Relaxed structures: amorphous Si79Ba21 oxynitride with 64% N

A learned potential made each cell by melting and quenching, and DFT then relaxed it at 0 K.

A cell of the glass, with its volume free (Ba9N36O21Si33), relaxed in r2SCAN+rVV10:
99
Lattice="10.9627 0 0 0 10.9627 0 0 0 10.9627" pbc="T T T"
N 10.555 6.05 0.001
N 3.199 1.347 0.095
N 10.752 0.997 0.37
N 4.427 3.95 0.51
Ba 5.162 6.562 0.806
N 7.588 0.014 1.143
Si 6.536 9.62 1.238
Ba 7.086 2.917 1.273
N 9.709 3.625 1.347
Si 9.716 5.318 1.271
Ba 1.439 7.86 1.256
N 4.933 10.319 1.263
N 8.193 6.023 1.476
Si 10.569 2.186 1.608
Si 2.538 1.466 1.758
N 1.242 2.698 1.922
Si 4.041 3.97 2.163
O 9.775 9.839 2.188
Si 8.64 0.122 2.388
N 2.415 10.879 2.401
N 3.829 2.336 2.639
N 2.769 5.017 2.573
N 6.679 8.381 2.588
Si 7.956 7.132 2.696
Si 3.924 10.256 2.689
Si 1.303 4.274 2.848
N 0.002 5.556 2.85
N 9.639 1.454 2.996
O 5.502 4.41 2.971
O 4.046 8.662 3.169
N 9.364 7.668 3.516
Si 10.225 9.118 3.578
O 7.396 6.173 3.908
Si 5.497 8.16 3.884
N 4.779 0.064 3.999
N 7.836 0.103 3.963
O 4.935 6.578 4.021
Si 4.243 1.703 4.128
Si 10.71 6.757 4.119
Si 6.024 5.377 4.231
N 0.698 8.261 4.197
O 0.892 3.622 4.322
Ba 8.985 4.009 4.345
Si 9.341 0.697 4.647
Si 6.32 0.409 4.706
N 10.38 10.336 4.778
N 5.746 2.091 4.889
O 3.005 2.025 5.191
Si 1.677 2.894 5.529
N 5.725 8.55 5.479
N 6.581 4.648 5.619
Si 0.688 9.496 5.562
Ba 3.05 7.406 5.733
N 10.515 6.299 5.843
O 2.155 10.004 5.82
O 0.656 1.772 6.11
Si 5.794 3.278 6.125
N 9.056 1.499 6.205
O 8.405 8.425 6.239
N 6.742 10.863 6.322
O 4.321 3.854 6.505
Si 6.908 9.124 6.484
N 1.77 4.2 6.659
O 10.098 3.861 6.833
Si 0.267 5.072 6.912
Si 9.707 7.671 6.926
Si 7.595 1.14 7.094
Si 10.396 2.231 7.112
N 0.06 8.826 7.053
Ba 3.658 0.236 7.37
N 6.523 2.46 7.43
Si 3.227 4.233 7.649
O 3.327 5.831 7.953
O 6.732 9.017 8.122
Ba 6.962 5.648 8.248
N 2.626 8.437 8.263
O 0.477 5.702 8.41
N 9.202 7.045 8.404
Si 1.084 8.982 8.473
O 7.843 0.928 8.728
N 10.755 2.04 8.695
N 3.383 3.169 8.901
Si 3.366 7.124 9.048
Si 6.769 2.208 9.132
O 0.957 10.551 9.112
N 5.024 7.309 9.222
Si 10.48 6.67 9.437
Si 5.754 8.777 9.447
O 4.706 10.115 9.573
O 0.28 8.167 9.671
Si 0.277 0.937 9.782
O 7.344 3.537 9.785
Ba 8.907 9.73 9.988
N 5.501 1.621 10.123
Si 4.12 2.729 10.348
Ba 1.358 4.15 10.464
O 2.733 6.638 10.47
Si 4.581 0.275 10.808
N 6.729 8.715 10.802

A cell of the glass, with its volume free (Ba9N38O20Si34), relaxed in r2SCAN+rVV10:
101
Lattice="11.3889 0 0 0 11.3889 0 0 0 11.3889" pbc="T T T"
Si 0.218 0.191 0.024
Si 9.022 7.885 0.104
N 9.941 0.707 0.242
Si 8.835 10.766 0.235
N 2.946 2.991 0.258
N 1 10.064 0.642
Ba 5.631 1.529 0.683
N 5.621 6.313 0.691
N 1.398 6.762 0.786
N 9.614 9.343 0.809
Si 6.764 7.507 0.92
Si 11.073 3.794 1.103
N 1.056 1.041 1.318
O 7.602 11.087 1.264
N 8.25 6.82 1.392
Ba 3.836 8.915 1.352
Si 2.176 2.358 1.578
Si 9.791 6.306 1.656
N 6.278 8.741 1.861
N 0.996 3.538 2.074
N 5.217 3.983 2.124
Si 1.123 10.921 2.128
N 10.239 4.753 2.235
Si 5.216 5.638 2.185
Si 0.914 7.137 2.343
O 3.673 6.28 2.501
Si 7.249 9.919 2.477
N 10.633 7.504 2.572
Si 10.012 9.145 2.561
N 3.337 1.977 2.833
O 1.874 8.287 3.024
N 11.368 10.113 3.217
N 2.377 10.832 3.318
Si 4.338 3.327 3.404
Si 0.306 4.439 3.388
N 8.624 9.565 3.375
O 6.159 10.794 3.351
N 1.155 5.926 3.595
O 5.928 6.257 3.625
Si 2.839 5.85 3.861
Si 1.438 9.522 4.037
Si 2.996 0.863 4.09
O 3.124 4.283 4.053
Ba 8.006 3.741 4.5
N 4.589 8.827 4.494
Si 5.287 10.399 4.64
N 11.23 3.643 4.746
O 7.214 1.356 4.752
N 5.263 3.103 4.752
Si 5.23 7.202 4.75
N 4.394 0.429 4.977
O 1.823 1.492 5.119
N 3.533 6.685 5.21
Si 5.753 1.651 5.396
Ba 8.942 11.141 5.433
N 1.804 9.117 5.623
Si 0.866 2.742 5.729
Si 3.321 8.381 5.699
O 6.118 6.988 6.134
O 6.151 10.317 6.064
O 1.769 3.727 6.642
O 11.245 1.806 6.72
O 8.843 3.02 6.752
Ba 0.489 5.853 6.847
Ba 4.292 4.263 6.867
N 5.867 1.917 7.049
N 4.209 8.55 7.183
Si 5.314 9.899 7.431
Ba 1.49 11.202 7.462
O 10.095 10.464 7.584
Si 10.021 2.495 7.655
Si 5.58 7.51 7.665
Si 4.908 1.425 8.228
N 4.44 11.147 8.244
O 10.76 3.823 8.343
N 6.449 8.905 8.283
O 5.421 6.205 8.58
N 9.72 1.455 9.011
Si 9.84 11.071 9.03
N 4.255 2.586 9.215
O 1.493 2.571 9.431
Si 0.414 3.809 9.633
N 0.944 5.394 9.746
N 0.112 10.846 9.825
O 0.543 8.091 9.906
O 2.727 9.441 9.884
Si 6.88 9.447 9.885
Si 3.989 10.627 9.914
N 8.39 10.505 9.959
Si 2.94 2.101 10.23
Ba 7.4 5.107 10.217
Si 1.142 9.519 10.416
N 3.129 0.481 10.593
Si 9.445 2.056 10.629
N 5.452 10.109 10.583
N 7.493 8.039 10.728
Ba 3.481 5.37 10.827
Si 0.443 6.664 10.781
O 7.998 2.657 10.966
N 10.707 3.3 10.958
N 10.165 6.59 11.278

A cell of the glass, with its volume free (Ba9N36O21Si33), relaxed in r2SCAN+rVV10:
99
Lattice="11.3219 0 0 0 11.3219 0 0 0 11.3219" pbc="T T T"
N 2.681 0.947 0.143
Si 1.306 7.159 0.325
Ba 9.071 3.288 0.393
O 10.052 10.884 0.378
O 0.192 3.769 0.531
O 2.249 8.419 0.708
N 11.035 7.61 0.83
O 1.721 5.826 1.203
Si 3.837 8.399 1.167
N 4.155 10.095 1.382
N 6.285 6.074 1.459
Ba 7.744 10.809 1.673
Si 0.662 4.645 1.783
Ba 1.023 10.676 1.774
O 9.492 1.424 2.15
Si 10.393 7.154 2.288
N 10.662 5.485 2.55
N 8.723 7.377 2.563
N 3.962 7.578 2.594
O 5.513 0.699 2.692
Si 7.471 6.251 2.678
Ba 3.823 2.622 2.842
Si 5.038 6.342 2.808
O 8.12 4.747 2.937
Si 4.759 10.647 2.958
N 1.43 3.877 3.064
O 4.363 4.975 3.273
Si 10.014 0.813 3.516
O 5.825 9.568 3.597
N 10.282 10.413 3.736
Si 9.531 4.964 3.81
N 10.875 7.881 3.843
N 6.357 6.851 3.88
N 0.258 1.39 3.957
Si 0.389 3.129 4.087
Ba 2.132 6.456 4.133
O 3.612 10.922 4.123
O 10.119 3.53 4.236
Si 9.194 7.547 4.317
N 8.686 0.7 4.627
Si 6.469 8.413 4.571
N 8.123 8.839 4.714
Si 11.285 9.331 4.691
N 1.573 9.468 4.998
Si 9.005 10.281 5.032
N 9.201 6.045 5.075
Si 2.738 10.555 5.492
Si 0.609 1.394 5.644
O 0.889 3.056 5.669
N 2.147 0.801 6.097
N 10.281 9.437 6.149
Si 8.838 1.143 6.235
N 5.945 8.579 6.237
N 3.573 6.602 6.51
N 10.57 1.109 6.625
N 8.171 10.824 6.696
Si 4.38 8.104 6.903
N 3.596 9.779 6.859
O 8.179 2.408 6.959
Si 6.872 9.697 7.292
Si 2.663 1.877 7.427
N 3.049 3.56 7.372
Si 3.39 5.208 7.534
Si 9.435 9.924 7.559
Ba 8.202 5.935 7.655
O 4.05 1.1 7.874
Ba 1.321 8.819 8.154
N 8.126 8.808 8.152
Si 4.232 10.782 8.207
Si 10.913 1.215 8.34
N 5.908 10.571 8.374
O 4.653 7.978 8.519
Si 8.421 2.555 8.644
N 1.387 1.325 8.674
N 10.262 10.922 8.715
N 10.095 2.509 9.018
O 7.718 3.969 9.016
N 3.46 5.551 9.169
N 7.531 1.425 9.437
Ba 0.82 4.283 9.492
Ba 5.314 3.083 9.62
Si 4.469 6.798 9.641
N 3.35 10.562 9.655
Si 6.647 0.1 9.776
O 5.957 6.005 9.891
Si 8.221 8.794 9.88
Si 2.021 0.335 10.018
O 9.705 5.967 9.966
N 0.917 7.001 10.012
N 9.929 8.714 9.995
Si 10.514 10.318 10.314
O 0.85 10.484 10.336
O 7.61 10.196 10.41
Si 10.584 7.202 10.471
N 5.532 0.56 10.929
O 7.538 7.726 10.902
N 4.656 7.623 11.161
Si 6.209 6.861 11.302
Si 4.059 11.216 11.281

A cell of the glass, with its volume free (Ba8N36O20Si33), relaxed in r2SCAN+rVV10:
97
Lattice="10.9245 0 0 0 10.9245 0 0 0 10.9245" pbc="T T T"
N 2.27 2.443 0.072
N 1.522 10.657 0.138
Si 5.153 1.63 0.151
Si 8.461 1.758 0.156
N 3.002 5.328 0.19
N 6.836 1.25 0.316
N 7.312 8.243 0.348
N 8.493 3.502 0.375
Ba 0.289 4.386 0.4
Si 1.985 8.998 0.381
Si 6.779 6.62 0.716
O 9.899 1.309 1.011
Si 0.295 0.338 1.317
Ba 9.672 7.719 1.379
Si 4.252 8.389 1.464
N 4.206 1.54 1.751
Si 2.584 2.169 1.78
N 7.857 5.842 1.771
N 5.508 7.28 1.815
Si 6.618 8.843 1.828
N 5.147 9.794 1.891
Si 8.263 4.233 2.029
O 2.623 8.564 2.037
N 10.659 9.991 2.221
O 1.298 1.234 2.286
N 0.838 6.306 2.418
O 2.405 3.483 2.627
Ba 4.554 4.681 2.554
O 9.884 4.272 2.677
Si 4.757 0.3 2.792
N 7.73 9.197 2.99
N 7.251 3.495 3.15
Si 1.943 7.344 3.136
Si 10.798 5.453 3.477
O 6.034 0.896 3.592
Si 10.771 9.47 3.74
N 3.291 6.694 3.838
O 8.424 1.054 3.908
Si 7.088 2.112 4.034
O 3.668 10.799 3.953
N 1.147 8.555 4.12
Si 8.112 10.342 4.135
N 9.801 6.475 4.352
Ba 7.105 6.631 4.418
Ba 10.919 1.958 4.548
O 0.788 4.545 4.528
N 9.649 9.823 4.917
Si 3.685 6.944 5.433
Si 3.567 10.411 5.549
N 6.665 2.264 5.721
Si 1.54 8.932 5.742
N 7.31 10.12 5.662
Si 10.161 6.852 5.904
N 3.195 8.619 5.862
Si 1.279 4.816 6.043
O 5.172 6.806 5.969
N 1.772 10.699 5.954
Si 6.406 0.555 6.332
N 2.73 5.664 6.37
O 8.785 7.652 6.443
O 0.393 7.971 6.427
Si 8.691 9.343 6.388
N 4.806 0.043 6.524
O 1.441 3.224 6.521
O 8.935 3.493 6.927
N 10.788 5.495 6.859
Si 7.469 2.764 7.242
O 10.531 0.793 7.334
Si 1.136 0.084 7.569
N 7.541 1.082 7.642
Si 9.912 4.434 7.915
Si 3.213 5.386 7.99
N 8.943 9.752 7.988
Si 9.086 0.493 8.145
Si 1.499 2.872 8.139
O 4.787 5.237 8.34
Ba 4.025 8.978 8.286
O 1.353 9.606 8.309
N 1.891 1.278 8.538
O 0.004 3.327 8.622
N 7.014 3.658 8.664
N 2.582 3.996 8.763
O 2.659 6.722 8.797
Ba 10.444 7.799 8.864
N 9.303 5.29 9.217
Si 5.674 4.397 9.421
O 9.101 1.093 9.669
Ba 6.691 10.173 9.668
Si 8.002 4.517 9.92
N 4.235 0.529 10.089
Si 2.584 0.91 10.118
N 6.604 5.507 10.343
Si 3.191 3.817 10.387
N 4.827 3.303 10.465
Si 2.595 6.809 10.472
N 1.118 7.637 10.848
N 3.584 8.289 10.801

A cell of the glass, with its volume free (Ba9N36O21Si33), relaxed in r2SCAN+rVV10:
99
Lattice="11.3341 0 0 0 11.3341 0 0 0 11.3341" pbc="T T T"
O 10.76 3.324 0.147
N 2.826 7.075 0.164
Ba 1.986 4.593 0.312
Si 7.127 6.847 0.295
N 11.13 0.526 0.433
Si 4.302 7.791 0.432
O 2.473 11.101 0.482
N 6.375 1.846 0.737
Si 5.627 3.302 0.695
N 6.777 5.095 0.734
N 0.766 8.996 1.072
Si 0.915 10.667 1.086
Si 7.846 1.058 1.17
Si 10.786 2.048 1.196
Ba 10.089 7.35 1.639
O 7.221 7.766 1.65
N 9.166 2.095 1.791
N 4.564 8.16 2.064
Ba 4.713 10.936 2.143
O 5.129 3.817 2.226
N 0.576 2.656 2.364
Si 6.364 4.966 2.424
O 7.389 0.264 2.61
O 0.561 5.468 2.745
O 0.875 11.106 2.686
Si 5.958 7.725 2.842
O 7.586 4.068 3.011
Si 8.824 3.033 3.151
Si 0.234 4.085 3.487
N 6.045 6.177 3.494
Ba 2.301 7.469 3.589
Si 1.331 1.877 3.694
O 2.77 1.089 3.795
N 9.586 10.561 3.949
Si 8.232 0.296 4.049
O 6.239 8.827 4.045
Si 11.264 10.873 4.017
N 9.98 3.87 4.168
O 9.419 7.716 4.246
N 8.317 1.997 4.408
N 1.508 3.462 4.513
N 0.199 1.079 4.691
Ba 5.737 2.727 4.783
N 4.598 10.909 4.796
Si 9.873 9.082 4.938
N 0.275 9.407 4.86
Si 5.903 9.984 5.231
Si 3.285 0.429 5.318
N 7.285 11.02 5.288
Si 8.962 3.21 5.577
Ba 7.53 6.815 5.695
Si 2.09 3.1 6.038
N 3.481 2.008 6.075
O 2.211 10.798 6.087
N 2.394 7.936 6.221
Si 1.414 9.283 6.221
Si 11.124 1.414 6.307
N 7.826 4.216 6.317
N 9.178 9.191 6.551
N 9.72 2.268 6.728
Si 7.742 10.207 6.741
N 6.27 9.305 6.792
O 10.807 0.024 6.96
O 2.807 4.226 7.001
N 1.035 2.248 7.06
N 5.425 3.528 7.414
Si 3.921 3.006 7.502
N 0.395 9.252 7.65
Si 6.999 3.836 7.783
Si 10.074 10.133 7.769
N 8.442 11.191 7.953
Si 8.942 1.511 8.073
Ba 0.61 6.507 8.101
Ba 4.191 8.432 8.09
O 7.597 2.401 8.359
Si 1.602 1.887 8.634
O 3.189 2.282 8.773
O 1.335 0.353 9.057
Si 0.767 10.113 9.075
N 9.905 4.605 9.231
N 7.041 4.978 9.184
O 3.913 10.97 9.298
N 9.912 1.657 9.48
O 0.896 3.073 9.539
N 10.438 10.237 9.519
Ba 6.186 0.578 9.608
Si 10.582 3.195 9.845
Si 8.606 5.442 9.776
N 1.93 9.217 9.945
Si 9.869 0.196 10.535
Si 5.791 5.2 10.481
Si 3.153 10.285 10.503
O 0.395 6.892 10.609
N 4.713 3.949 10.771
N 8.546 6.769 10.755
N 5.57 6.946 10.796
O 4.373 9.354 11.126
Si 1.442 8.004 11.164
N 8.365 0.071 11.272

A cell of the glass, with its volume free (Ba9N38O20Si34), relaxed in r2SCAN+rVV10:
101
Lattice="11.3202 0 0 0 11.3202 0 0 0 11.3202" pbc="T T T"
N 0.254 8.575 0.048
Ba 8.463 0.773 0.18
Si 3.356 10.955 0.165
O 4.77 10.135 0.692
N 2.669 7.115 0.778
Si 1.822 8.545 0.792
Si 7.37 4.102 1.219
O 8.142 9.373 1.223
O 7.061 2.536 1.305
N 0.09 6.238 1.423
Ba 4.235 2.837 1.537
Si 1.872 6.104 1.843
N 3.007 0.028 1.866
O 9.079 4.368 1.914
N 2.175 4.5 2.057
N 6.336 4.912 2.272
Si 4.448 10.407 2.302
N 1.517 9.183 2.425
Si 10.269 5.596 2.517
Ba 6.579 7.581 2.485
O 0.114 0.202 2.655
Ba 10.062 8.996 2.733
Si 1.624 10.872 2.735
N 9.434 1.839 3.148
N 5.683 10.993 3.239
O 1.964 2.345 3.293
Si 9.425 3.451 3.349
O 9.341 6.635 3.311
O 2.178 6.818 3.392
N 4.103 9.016 3.413
Si 1.457 3.96 3.478
N 10.972 4.324 3.52
Si 2.504 8.39 3.584
Si 6.486 4.571 3.902
Si 10.512 0.873 3.958
O 8.015 3.87 4.237
O 5.245 3.48 4.439
N 1.955 11.086 4.398
Si 5.297 9.902 4.498
Ba 7.247 1.209 4.59
Si 1.914 1.466 4.67
N 9.633 10.95 4.73
O 6.346 5.871 4.813
N 2.402 4.358 4.96
N 0.278 1.723 5.106
O 2.048 8.642 5.193
N 6.409 8.883 5.296
Si 3.849 3.437 5.379
N 3.327 1.797 5.558
Ba 4.223 6.863 5.841
Si 1.692 10.137 5.784
N 4.758 10.649 5.965
Si 9.782 10.589 6.337
Ba 8.359 6.252 6.393
Si 11.251 2.572 6.561
O 9.597 2.652 6.563
Si 3.772 0.52 6.658
N 0.15 10.082 6.652
Si 2.105 4.7 6.755
Si 5.825 9.487 6.817
N 3.898 4.196 6.908
N 0.698 3.918 7.139
N 2.347 10.996 7.114
O 10.937 6.986 7.217
N 9.236 9.095 7.205
O 7.177 1.723 7.267
Si 10.87 8.618 7.529
N 9.247 0.239 7.672
O 0.417 1.51 7.736
O 5.077 8.334 7.657
Si 8.765 1.909 7.789
N 2.215 6.079 7.764
N 6.763 10.457 7.901
N 4.606 1.154 7.964
Si 0.857 11.292 7.987
Si 6.24 0.736 8.2
N 6.469 4.348 8.194
Si 4.891 3.983 8.28
Si 0.827 6.721 8.429
Si 8.415 10.147 8.386
N 0.77 8.442 8.725
O 8.481 5.702 9.006
N 8.775 2.776 9.214
Si 7.775 4.147 9.301
N 0.45 11.039 9.549
Si 4.476 1.742 9.622
N 4.111 3.403 9.638
O 6.136 1.234 9.794
Ba 1.215 3.201 9.766
O 0.277 6.103 9.904
Ba 4.398 7.611 9.984
N 8.632 9.839 9.972
Si 0.89 9.538 10.061
Si 7.974 6.307 10.499
N 3.428 1.057 10.686
N 6.871 7.57 10.767
N 2.433 9.647 10.917
N 7.51 4.705 10.969
Si 8.195 8.66 11.068
Si 10.95 6.983 11.221
N 9.287 7.177 11.179
